Relaxed structures: Bi3Hf on amorphous ZrO2

The learned potential PET-MAD made the oxide and the electrode by melting and quenching. DFT then relaxed the atoms toward forces of 0.1 eV/Å.

A periodic stack of oxide and electrode (Bi29Hf9O84Zr42), relaxed in r2SCAN:
164
Lattice="10.5 0 0 0 10.5 0 0 0 27.6578" pbc="T T T"
Zr 3.203 2.215 0.079
O 6.467 5.101 0.053
Zr 0.873 5.623 0.259
Zr 9.15 9.029 0.702
Zr 9.775 2.077 0.838
O 7.729 7.458 0.817
Zr 6.55 0.822 0.964
O 0.069 7.42 1.019
O 0.271 3.913 1.079
O 3.413 0.176 1.176
O 5.014 2.486 1.218
O 10.499 0.127 1.258
O 7.739 2.588 1.37
O 4.896 7.953 1.39
O 4.603 5.302 1.841
O 7.474 9.694 1.796
Zr 6.496 4.228 1.869
O 2.321 2.254 2.047
O 2.345 8.479 2.04
O 1.89 5.736 2.143
Zr 1.743 10.404 2.353
Zr 6.799 7.876 2.592
Zr 3.604 6.931 2.721
O 10.086 2.325 2.921
O 7.322 5.801 2.92
O 5.735 0.663 2.975
Zr 0.572 7.319 3.04
Zr 1.128 3.788 3.132
Zr 4.147 2.106 3.241
O 8.959 7.84 3.163
O 10.33 5.419 3.575
O 0.462 9.372 3.64
O 5.767 3.483 3.666
O 2.857 0.455 3.981
O 5.161 7.368 3.955
O 8.406 0.48 4.061
O 3.014 3.671 4.09
O 2.236 7.193 4.322
Zr 8.646 5.973 4.566
O 7.242 8.728 4.748
Zr 9.326 9.278 4.821
Zr 6.489 0.393 4.852
Zr 9.359 2.183 4.877
O 8.441 4.022 4.893
O 0.734 3.043 5.052
O 4.753 1.614 5.231
O 10.109 7.396 5.414
Zr 6.283 3.764 5.578
O 6.825 5.852 5.724
O 7.326 1.985 5.84
Zr 3.409 0.052 5.864
O 10.068 0.448 5.929
Zr 5.637 7.557 5.958
O 5.199 9.643 5.963
Zr 2.628 3.596 6.166
Zr 1.805 7.223 6.32
O 4.558 4.106 6.407
O 1.746 5.285 6.495
O 3.808 7.333 6.538
O 1.81 9.466 6.556
O 2.432 1.54 6.866
Hf 0.762 0.569 7.462
Bi 7.853 10.168 8.491
Bi 10.01 3.018 8.873
Bi 7.493 7.223 9.081
Bi 0.055 6.43 9.162
Bi 2.603 3.547 9.408
Bi 3.957 9.244 9.499
Bi 4.456 5.955 9.83
Bi 0.293 9.509 9.84
Bi 5.264 1.867 9.984
Hf 8.93 1.202 10.983
Hf 6.496 9.487 11.163
Bi 7.242 3.979 11.317
Hf 3.775 0.19 12.167
Hf 3.747 3.85 12.199
Bi 1.242 5.657 12.263
Bi 1.217 1.934 12.377
Hf 4.198 7.42 12.446
Bi 7.355 7.083 12.722
Hf 6.468 1.728 13.002
Bi 1.596 8.726 13.306
Bi 8.678 10.064 13.393
Bi 5.32 5.274 14.418
Bi 5.479 9.536 14.397
Bi 4.1 1.854 14.844
Bi 8.499 3.141 14.914
Bi 1.987 4.308 14.929
Bi 0.428 1.297 15.59
Bi 3.098 7.229 15.568
Hf 7.457 0.52 16.221
Bi 9.714 8.975 16.604
Bi 4.066 9.731 17.92
Bi 8.147 2.853 17.961
Bi 4.203 2.346 18.089
Bi 0.847 2.314 18.47
Bi 7.127 8.937 18.458
Bi 0.901 9.812 18.941
Hf 6.371 1.073 19.651
O 6.346 2.88 20.719
O 4.536 5.194 20.87
O 8.285 5.005 21.141
O 5.349 0.036 21.158
O 7.821 0.983 21.377
O 0.945 6.826 21.4
Zr 6.398 5.968 21.475
O 3.182 1.807 21.57
O 6.864 7.853 21.576
O 10.027 3.014 21.745
Zr 4.632 3.208 21.714
O 1.767 4.369 21.721
Zr 10.296 5.16 21.653
Zr 0.641 8.821 21.929
Zr 7.966 2.94 22.003
Zr 3.01 6.116 22.106
O 2.814 8.443 22.077
Zr 7.042 9.766 22.188
Zr 3.587 10.298 22.243
O 1.268 0.233 22.262
Zr 1.351 2.33 22.353
O 9.153 9.024 22.428
O 6.432 4.354 22.798
O 4.94 6.649 22.869
O 3.775 4.141 23.302
O 5.486 2.045 23.419
O 9.944 5.375 23.512
O 5.28 9.59 23.577
O 8.423 2.847 24.037
O 2.571 6.268 24.037
O 3.106 0.551 24.06
O 0.567 8.364 24.087
O 7.632 10.413 24.218
O 1.336 2.807 24.326
Zr 5.323 7.678 24.513
Zr 9.096 8.943 24.498
O 7.383 7.668 24.634
Zr 5.88 3.761 24.716
O 10.066 0.228 25.102
Zr 4.972 0.78 25.098
Zr 2.719 4.297 25.053
Zr 9.483 4.454 25.258
O 7.509 4.982 25.292
O 3.673 8.525 25.367
Zr 1.547 0.574 25.531
Zr 8.378 1.394 25.503
O 4.668 5.278 25.456
Zr 1.864 7.578 25.455
O 4.056 2.745 25.644
O 1.076 5.463 25.834
O 6.471 2.067 25.898
O 3.455 0.547 26.476
O 9.451 2.825 26.504
O 9.067 8.359 26.475
Zr 7.625 6.666 26.627
O 5.599 7.359 26.572
O 1.605 9.32 26.575
O 9.398 5.633 26.931
O 1.297 1.784 27.112
O 5.625 10.245 27.111
O 2.903 4.312 27.311
O 2.786 7.013 27.341
O 8.397 0.558 27.486
Zr 4.522 5.807 27.488
Zr 3.792 9.124 27.549

A periodic stack of oxide and electrode (Bi29Hf9O84Zr42), relaxed in r2SCAN:
164
Lattice="10.5 0 0 0 10.5 0 0 0 28.0971" pbc="T T T"
O 3.058 8.575 0.024
O 5.761 10.15 0.016
O 8.246 9.611 0.07
Zr 6.911 5.431 0.258
Zr 1.97 2.823 0.477
O 3.019 1.023 0.604
Zr 9.378 3.211 0.657
Zr 7.303 0.786 0.792
O 0.597 4.496 0.978
O 2.966 6.268 1.304
O 0.318 1.926 1.478
O 0.205 7.089 1.455
Zr 9.152 8.587 1.547
O 8.672 5.015 1.657
Zr 2.1 8.298 1.828
O 7.904 2.59 1.853
O 3.375 3.217 1.892
O 5.916 4.894 2.015
O 0.471 9.529 2.167
O 5.857 1.048 2.287
O 8.492 0.006 2.384
O 3.537 9.634 2.55
Zr 3.893 1.17 2.616
Zr 3.87 5.109 2.761
O 8.097 7.608 2.814
Zr 0.082 5.525 2.882
Zr 0.059 0.726 3.261
Zr 7.451 4.199 3.258
O 2.005 1.325 3.658
O 1.828 4.795 3.683
O 2.398 7.61 3.66
O 4.754 6.654 3.76
O 6.149 9.375 3.843
Zr 7.165 0.704 4.051
O 9.388 4.427 4.095
O 9.067 1.694 4.248
O 6.421 2.791 4.153
Zr 4.298 8.674 4.299
O 10.406 6.854 4.422
O 4.188 4.135 4.617
O 4.354 0.814 4.652
Zr 7.358 7.906 4.69
O 7.203 5.689 4.791
O 8.377 9.641 5.015
O 0.469 10.319 5.146
Zr 2.361 0.706 5.635
Zr 2.144 4.004 5.604
Zr 1.636 7.203 5.573
Zr 5.13 5.789 5.742
O 2.945 9.188 5.669
O 5.599 7.779 5.833
O 0.801 2.453 5.862
Zr 5.347 2.546 5.949
Zr 9.226 5.532 5.915
O 7.091 1.361 6.02
O 3.148 5.951 6.185
Zr 9.252 2.062 6.27
O 0.724 5.31 6.306
O 3.283 2.428 6.413
O 8.552 7.429 6.4
Zr 9.68 9.297 6.553
O 5.751 4.25 6.8
O 8.793 3.874 6.873
O 0.755 8.182 6.968
O 9.474 0.516 7.475
Bi 5.492 1.675 9.039
Bi 2.872 10.063 8.994
Bi 5.347 7.371 9.461
Bi 0.357 8.344 9.857
Bi 7.706 4.986 10.301
Bi 8.18 1.067 10.427
Bi 3.765 4.787 10.533
Bi 0.543 5.439 10.964
Hf 5.223 10.101 11.126
Bi 2.696 1.428 11.371
Bi 7.755 8.196 11.458
Hf 5.655 2.573 11.825
Bi 3.684 7.766 12.185
Hf 5.948 5.522 12.627
Bi 0.033 9.36 12.739
Bi 8.651 3.245 12.811
Hf 7.592 0.32 13.327
Bi 0.417 6.449 13.909
Bi 3.617 4.104 13.96
Hf 6.044 8.227 14.212
Bi 4.897 0.472 14.348
Hf 6.318 3.079 14.795
Bi 1.253 1.254 14.886
Bi 7.796 5.782 15.079
Bi 3.114 7.524 15.313
Bi 8.704 9.032 15.72
Bi 8.797 1.637 15.916
Hf 3.572 2.283 16.424
Hf 4.963 5.433 16.457
Bi 1.791 9.738 17.047
Bi 6.143 8.713 17.241
Bi 1.976 4.6 17.453
Bi 6.262 2.879 17.754
Bi 4.268 0.412 18.662
Bi 3.392 6.825 19.003
Bi 6.367 6.179 19.072
Bi 1.955 2.268 19.406
Hf 4.403 3.977 19.933
O 4.698 8.905 20.99
O 8.37 8.466 21.091
O 5.492 3.031 21.3
O 0.734 4.649 21.34
O 1.442 7.821 21.498
O 3.43 4.312 21.729
O 8.374 3.176 21.766
Zr 6.491 8.579 21.856
Zr 2.191 5.85 21.989
Zr 10.014 8.329 22.122
Zr 3.174 8.989 22.248
Zr 9.741 4.33 22.52
O 2.756 0.567 22.571
Zr 3.778 2.437 22.647
O 9.31 6.299 22.594
O 10.184 10.292 22.706
Zr 6.791 2.898 22.936
O 3.631 7.038 22.944
O 7.231 10.049 23.009
O 5.366 1.31 23.111
O 6.517 7.056 23.152
O 4.794 9.162 23.556
O 1.6 9.024 23.921
O 5.138 3.66 23.968
O 1.501 5.68 23.959
Zr 1.466 0.558 24.239
O 10.407 3.409 24.231
O 7.961 4.349 24.206
O 9.444 8.257 24.192
Zr 8.851 10.319 24.24
O 2.504 2.665 24.264
Zr 8.209 6.426 24.398
O 7.644 1.698 24.512
Zr 4.838 7.265 24.612
Zr 5.836 0.057 24.664
O 10.161 1.015 25.179
Zr 1.02 7.483 25.229
Zr 1.47 4.129 25.388
O 9.889 5.984 25.537
O 7.471 9.725 25.643
Zr 8.97 2.875 25.671
O 6.779 6.981 25.687
O 2.998 7.654 25.668
O 4.336 5.554 25.787
O 2.43 0.235 25.886
Zr 4.763 3.455 25.947
O 4.954 1.34 26.018
O 5.057 8.986 25.995
O 1.618 5.746 26.775
O 0.311 3.135 26.851
O 2.947 3.439 26.889
O 0.256 7.973 26.975
Zr 6.786 8.516 27.182
Zr 3.807 10.302 27.234
O 6.063 3.956 27.301
O 8.655 4.529 27.25
O 8.374 1.888 27.445
Zr 3.48 6.638 27.396
Zr 10.168 6.114 27.632
O 5.515 6.902 28.015
O 8.264 7.097 28.079

A periodic stack of oxide and electrode (Bi29Hf9O84Zr42), relaxed in r2SCAN:
164
Lattice="10.5 0 0 0 10.5 0 0 0 26.8355" pbc="T T T"
Zr 4.402 0.566 0.133
O 2.753 2.171 0.107
Zr 7.503 9.484 0.145
Zr 3.763 4.086 0.228
O 5.46 5.37 0.158
O 9.244 3.3 0.316
Zr 7.408 2.142 0.358
O 5.331 2.524 0.427
O 1.446 8.127 0.527
O 0.619 0.789 0.856
O 2.604 5.606 0.933
O 9.467 8.847 0.908
O 8.552 0.625 1.072
O 2.926 10.236 1.099
O 6.138 0.231 1.235
O 7.788 5.969 1.216
Zr 5.803 6.797 1.562
O 1.024 3.306 1.715
O 0.003 5.803 1.708
O 4.422 8.223 1.838
O 7.108 8.401 2.077
Zr 2.244 1.587 2.163
O 7.373 3.085 2.214
O 3.682 3.679 2.349
Zr 2.38 8.633 2.31
Zr 9.454 3.829 2.374
Zr 8.999 7.135 2.502
Zr 9.846 10.441 2.502
O 4.237 1.165 2.564
Zr 1.994 4.901 2.9
Zr 5.546 2.655 3.028
Zr 5.43 9.803 3.036
O 1.407 10.431 3.109
O 10.482 8.445 3.229
O 9.819 1.955 3.286
O 5.741 6.1 3.369
O 2.319 6.869 3.393
O 8.572 5.277 3.47
O 6.379 0.923 3.929
O 3.637 9.481 3.897
O 0.282 4.298 4.08
O 2.103 2.141 4.261
O 8.847 10.129 4.262
O 8.514 7.396 4.649
O 2.776 4.829 4.844
O 6.182 8.971 4.82
O 5.342 3.341 4.854
Zr 2.412 0.113 5.121
Zr 6.233 6.913 5.091
Zr 0.109 2.399 5.187
Zr 9.286 5.419 5.365
Zr 10.146 8.712 5.367
Zr 2.526 6.8 5.478
O 1.74 8.72 5.543
Zr 7.349 10.487 5.538
O 0.415 0.446 5.674
O 0.334 6.678 5.668
O 9.037 3.45 5.905
O 4.456 7.003 5.861
Zr 3.424 3.159 5.967
O 7.222 5.414 6.038
O 3.629 1.169 6.21
O 7.106 1.625 6.556
Zr 6.585 3.515 6.611
O 1.41 3.118 6.798
O 8.652 9.302 6.792
O 4.748 3.655 7.303
Bi 2.789 6.131 8.465
Bi 9.444 5.953 8.637
Hf 1.073 3.653 8.655
Hf 8.814 8.935 8.761
Bi 1.31 8.898 8.9
Bi 6.193 7.708 9.37
Bi 6.431 0.69 9.525
Bi 9.827 1.27 9.526
Bi 6.728 4.271 9.71
Bi 2.901 1.425 10.062
Hf 0.911 6.487 10.891
Bi 3.417 4.575 11.038
Hf 8.124 6.3 11.472
Bi 3.363 8.593 11.61
Bi 10.206 3.873 11.656
Hf 7.857 2.122 11.795
Bi 9.761 8.84 11.919
Hf 6.724 9.258 12.023
Bi 2.404 2.381 12.994
Bi 5.504 6.66 13.099
Bi 5.339 1.332 13.235
Bi 0.262 6.225 13.822
Bi 7.634 4.432 13.914
Bi 2.338 9.963 14.161
Bi 8.383 0.088 14.27
Hf 8.117 7.406 14.684
Hf 5.255 9.211 14.798
Bi 10.487 3.628 15.719
Bi 4.013 4.117 15.818
Bi 3.124 7.24 15.939
Bi 6.284 1.603 16.188
Bi 10.473 8.585 16.293
Bi 9.137 5.916 17.311
Bi 6.727 8.251 17.373
Bi 4.294 10.194 17.408
Bi 2.116 2.73 17.699
Hf 1.603 5.689 17.78
Bi 5.008 5.789 18.163
O 1.572 6.193 19.683
O 2.457 9.574 20.232
O 4.697 1.137 20.372
O 6.94 3.557 20.421
O 3.936 4.229 20.45
O 9.937 8.323 20.477
Zr 4.485 9.703 20.62
O 6.535 9.402 20.672
O 0.594 1.457 20.857
Zr 3.279 6.049 20.912
Zr 0.736 9.943 21.009
Zr 5.127 2.87 21.136
O 9.709 4.656 21.07
Zr 0.196 6.495 21.249
O 4.559 7.562 21.273
Zr 8.033 8.518 21.443
O 7.095 6.47 21.473
Zr 7.783 4.546 21.796
Zr 0.297 3.07 21.914
O 1.532 4.836 22.108
O 1.784 7.438 22.114
O 9.088 10.111 22.352
O 9.377 7.045 22.693
O 4.056 10.127 22.688
O 6.181 3.843 22.841
O 4.027 5.548 22.836
O 3.967 2.489 22.866
O 9.067 2.703 22.887
O 1.424 10.039 22.855
Zr 5.651 6.739 23
O 6.615 1.054 23.218
O 7.035 8.528 23.361
Zr 2.718 0.949 23.624
O 1.475 2.631 23.578
Zr 8.622 0.855 23.832
Zr 2.599 4.49 23.905
Zr 2.344 8.226 23.922
O 4.442 8.01 24.065
Zr 5.568 9.824 24.134
O 7.24 5.961 24.156
Zr 5.679 2.629 24.349
Zr 8.826 7.572 24.562
O 2.303 6.354 24.814
O 4.405 1.02 24.912
O 0.436 8.006 24.981
O 4.175 3.896 25.068
O 10.315 1.173 25.209
O 8.933 9.555 25.226
O 2.259 9.979 25.178
O 7.156 3.468 25.528
O 7.176 0.808 25.583
O 9.519 5.967 25.734
O 1.486 4.24 25.797
Zr 7.526 5.392 26.136
O 7.362 7.593 26.119
O 5.426 9.444 26.083
Zr 0.358 9.731 26.198
Zr 0.569 2.565 26.509
Zr 0.975 6.311 26.524

A periodic stack of oxide and electrode (Bi29Hf9O84Zr42), relaxed in r2SCAN:
164
Lattice="10.5 0 0 0 10.5 0 0 0 26.9719" pbc="T T T"
Zr 0.437 7.073 0.03
O 6.16 3.656 0.054
Zr 7.842 5.017 0.136
Zr 7.584 8.475 0.073
O 8.777 2.844 0.25
Zr 6.884 1.585 0.266
O 8.228 10.394 0.299
Zr 4.31 9.453 0.561
Zr 4.276 5.53 0.711
O 0.116 1.138 1.088
O 8.653 7.082 1.17
O 0.697 3.636 1.397
O 3.92 7.548 1.417
O 0.155 8.89 1.406
O 2.778 10.311 1.446
O 5.23 1.141 1.589
O 6.04 8.966 1.732
O 3.466 3.928 1.814
O 0.626 6.399 2.025
O 8.227 4.421 2.118
O 5.726 5.851 2.179
O 7.669 1.604 2.308
Zr 9.439 2.674 2.285
Zr 1.113 10.42 2.531
Zr 1.654 4.806 2.789
Zr 4.066 2.156 2.899
Zr 9.733 7.586 3.046
Zr 6.845 10.388 3.115
Zr 4.756 7.477 3.286
O 8.594 9.334 3.251
Zr 6.919 4.922 3.542
O 10.244 1.227 3.645
O 2.373 1.26 3.631
O 3.219 6.072 3.598
O 10.49 3.835 3.783
O 5.417 3.446 3.893
O 8.264 6.427 4.131
O 0.587 9.02 4.085
O 5.208 0.827 4.225
O 2.615 3.653 4.436
O 6.115 8.732 4.384
O 0.39 6.397 4.634
O 3.508 8.606 4.588
O 7.706 0.707 4.937
O 7.922 3.724 4.913
O 5.644 6.123 4.859
Zr 0.998 2.309 5.035
Zr 9.489 10.225 5.138
Zr 3.967 4.888 5.346
Zr 6.427 2.246 5.455
Zr 9.611 4.971 5.494
Zr 1.873 7.632 5.479
Zr 7.156 7.437 5.908
Zr 4.819 9.732 5.866
O 8.688 8.616 5.968
O 0.37 0.771 6.091
O 0.325 3.72 6.309
O 2.879 6.155 6.319
O 4.977 3.525 6.497
O 5.331 0.978 6.806
O 8.252 5.876 6.888
O 5.841 8.456 6.94
Bi 0.329 8.111 8.11
Bi 8.16 2.214 8.167
Hf 5.041 2.413 8.232
Bi 2.996 9.361 8.447
Hf 8.236 5.071 8.745
Bi 0.89 5.181 9.111
Bi 2.26 1.857 9.15
Bi 5.368 5.27 9.388
Bi 6.46 10.423 9.816
Hf 6.772 2.972 10.967
Bi 8.175 6.836 11.241
Hf 4.137 1.298 11.419
Bi 9.533 3.905 11.505
Bi 8.776 0.488 11.746
Bi 4.676 8.601 11.725
Bi 0.64 6.729 11.828
Bi 4.224 4.402 12.005
Bi 1.928 9.839 12.469
Bi 6.609 1.581 13.638
Bi 6.782 4.908 13.697
Bi 6.67 8.46 14.089
Bi 3.018 1.606 14.302
Bi 2.326 6.606 14.678
Bi 10.1 8.059 15.529
Hf 2.215 9.538 15.673
Hf 5.271 0.085 15.794
Bi 9.284 3.414 15.938
Bi 4.76 7.526 16.303
Bi 4.802 3.141 16.642
Bi 1.396 4.753 17.002
Bi 7.864 0.058 17.196
Bi 1.455 1.51 17.578
Bi 7.274 4.674 17.803
Bi 3.55 9.709 18.229
Bi 10.008 6.85 18.323
Hf 10.322 9.74 18.312
Hf 9.22 2.379 18.762
Hf 5.803 1.322 19.029
O 4.31 2.167 19.897
O 7.551 2.061 20.195
O 0.042 3.067 20.171
O 10.348 9.719 20.353
O 6.078 10.367 20.459
O 7.917 5.771 20.748
Zr 8.226 0.098 20.84
Zr 0.807 1.103 20.86
O 5.406 7.549 20.972
Zr 7.358 3.926 21.174
O 5.387 4.495 21.165
O 2.813 4.732 21.18
O 0.396 6.329 21.217
Zr 0.997 8.227 21.239
O 2.301 10.197 21.167
Zr 4.294 9.616 21.425
Zr 0.827 4.434 21.524
O 2.942 7.822 21.53
Zr 4.029 2.961 21.668
Zr 7.22 7.143 21.839
O 8.404 8.757 21.803
Zr 4.193 6.17 21.878
O 9.624 1.114 22.068
O 1.979 2.343 22.248
O 4.499 1.038 22.541
O 9.055 3.968 22.496
O 6.668 2.997 22.957
O 7.424 0.234 23.078
O 5.916 6.175 23.179
O 0.497 8.727 23.165
O 5.071 8.989 23.252
O 0.995 4.7 23.493
O 8.638 6.867 23.52
O 3.933 3.933 23.582
Zr 8.569 2.023 23.653
O 3.435 6.782 23.806
Zr 8.871 9.015 23.845
Zr 5.691 0.253 24.218
Zr 9.57 5.23 24.245
O 2.837 10.316 24.185
Zr 2.649 1.781 24.298
Zr 2.208 8.469 24.43
O 9.401 0.236 24.768
O 9.848 3.086 24.782
Zr 5.767 3.633 24.776
Zr 5.426 7.285 24.825
Zr 2.501 5.225 24.905
O 7.028 8.678 24.914
O 0.957 6.662 24.968
O 4.535 1.896 25.055
O 7.604 4.691 25.057
O 7.064 1.843 25.168
O 2.139 3.39 25.637
O 1.15 1.125 25.696
O 4.58 5.303 25.652
O 4.005 8.351 25.803
O 9.391 8.329 25.936
O 1.386 8.857 26.201
O 5.714 10.39 26.341
O 9.788 5.327 26.375
Zr 0.366 2.814 26.517
Zr 10.324 10.205 26.531
O 6.437 6.74 26.622
O 2.344 5.871 26.964

A periodic stack of oxide and electrode (Bi29Hf9O84Zr42), relaxed in r2SCAN:
164
Lattice="10.5 0 0 0 10.5 0 0 0 27.3467" pbc="T T T"
Zr 2.258 2.42 0.03
Zr 2.253 8.055 0.188
O 0.76 9.272 0.238
Zr 9.956 0.297 0.318
Zr 7.666 2.784 0.554
O 3.606 3.943 0.611
Zr 10.076 5.454 0.628
O 3.929 6.464 0.945
O 3.496 1.057 0.972
O 6.076 9.49 0.978
O 1.055 3.879 1.143
O 1.232 6.504 1.082
O 6.589 6.928 1.265
O 0.944 1.325 1.546
O 6.225 1.578 1.577
O 6.21 4.228 1.609
O 3.341 8.988 1.609
O 8.927 4.125 1.734
O 8.817 9.301 1.715
O 8.799 1.405 1.834
Zr 2.587 5.148 1.98
O 9.343 6.607 2.222
Zr 4.926 7.815 2.24
Zr 7.284 10.422 2.514
Zr 2.516 0.223 2.589
Zr 7.563 5.714 2.747
Zr 10.418 2.569 2.923
Zr 5.6 2.979 3.186
O 3.79 4.19 3.34
O 1.012 9.174 3.315
O 3.142 6.756 3.408
Zr 9.668 8.24 3.417
O 4.05 1.62 3.549
O 5.763 6.473 3.632
O 5.902 9.131 3.579
O 0.915 4.202 3.737
O 1.551 1.549 3.981
O 7.242 4.064 3.958
O 6.542 1.251 4.139
O 3.426 9.728 4.105
O 8.43 9.681 4.246
O 8.074 7.082 4.337
O 9.578 1.702 4.559
O 0.484 7.013 4.884
Zr 2.188 8.257 4.886
Zr 2.917 2.969 5.023
Zr 4.318 5.729 4.954
Zr 4.801 0.314 5.057
O 5.094 3.704 5.287
Zr 6.49 7.979 5.261
Zr 0.485 5.046 5.604
O 4.265 7.728 5.566
Zr 8.045 0.714 5.724
O 2.628 5.038 5.707
O 9.11 4.627 5.808
Zr 0.694 0.979 5.922
O 3.505 1.384 6.101
Zr 7.188 4.138 6.069
O 1.554 9.661 6.084
O 6.37 9.893 6.087
O 1.192 2.938 6.182
O 6.123 6.075 6.328
O 7.28 2.3 6.641
O 9.583 0.386 6.867
Hf 5.976 6.338 8.396
Bi 3.974 4.249 8.689
Bi 4.091 8.428 9.05
Bi 0.906 4.827 9.118
Bi 7.988 8.301 9.126
Bi 4.729 1.29 9.216
Bi 8.202 4.689 9.183
Bi 0.891 8.153 9.449
Bi 0.887 1.199 9.644
Bi 7.904 1.47 9.712
Hf 3.132 6.166 10.971
Hf 6.036 3.933 11.115
Hf 2.92 2.884 11.217
Hf 6.255 6.977 11.447
Hf 3.097 10.177 11.387
Bi 6.218 9.869 11.622
Bi 1.01 8.098 12.73
Bi 0.797 1.314 12.83
Bi 7.841 1.683 12.916
Bi 8.258 4.916 12.933
Bi 1.129 4.799 13.087
Bi 8.26 8.151 13.427
Bi 4.497 1.552 13.452
Bi 4.38 4.792 13.478
Bi 4.242 8.066 13.55
Bi 6.976 5.714 15.658
Bi 0.192 10.167 15.88
Hf 8.535 8.283 16.578
Bi 6.942 0.461 16.719
Bi 4.124 9.828 17.356
Bi 0.961 7.763 17.634
Bi 6.61 3.406 17.806
Bi 9.157 5.318 17.798
Bi 6.02 7.473 18.176
Bi 10.094 10.174 18.839
Bi 4.208 1.429 19.488
Hf 6.915 10.131 19.613
Hf 8.723 7.573 19.845
O 1.841 4.63 20.573
O 7.716 0.961 20.869
O 10.299 7.069 21.023
O 3.534 7.233 20.988
O 5.254 4.851 21.112
O 0.304 2.03 21.202
O 8.924 4.131 21.305
O 5.697 9.61 21.299
O 7.638 6.773 21.41
Zr 0.265 5.098 21.56
Zr 3.393 5.324 21.634
Zr 2.099 1.403 21.719
O 1.707 9.772 21.697
Zr 8.939 2.133 21.91
Zr 7.018 4.872 21.864
Zr 3.721 8.949 21.862
O 3.43 2.901 22.172
Zr 5.693 1.105 22.369
Zr 7.046 8.475 22.453
O 7.002 2.855 22.555
O 1.609 6.379 22.613
O 9.149 8.946 22.594
Zr 0.599 8.248 22.679
O 3.83 0.296 23.069
O 5.168 7.958 23.195
O 0.536 4.129 23.374
O 7.071 10.428 23.368
O 3.343 5.039 23.704
O 2.701 8.565 23.732
O 9.396 1.394 23.782
O 1.709 1.707 23.774
O 6.919 5.358 23.802
O 5.288 2.133 24.06
O 10.26 6.786 24.128
Zr 3.483 3.034 24.239
O 0.397 9.583 24.39
Zr 8.861 9.948 24.389
O 8.72 3.813 24.509
Zr 1.515 5.619 24.609
O 7.804 7.998 24.67
Zr 6.71 3.374 24.811
Zr 2.219 10.466 24.751
Zr 10.448 2.806 24.998
Zr 8.645 5.966 25.016
Zr 4.393 8.009 25.042
O 1.92 3.633 25.607
O 4.907 4.134 25.557
O 3.546 1.512 25.848
O 2.662 6.866 25.831
O 5.734 9.469 25.793
O 10.386 5.007 25.991
O 0.933 1.125 26.206
O 5.678 6.892 26.169
O 3.286 9.415 26.213
O 6.526 1.855 26.378
O 8.549 9.908 26.426
O 7.273 4.455 26.6
O 9.296 2.246 26.762
O 8.714 6.784 26.889
Zr 7.203 8.256 26.89
Zr 5.087 0.522 26.988
Zr 5.282 5.138 27.245
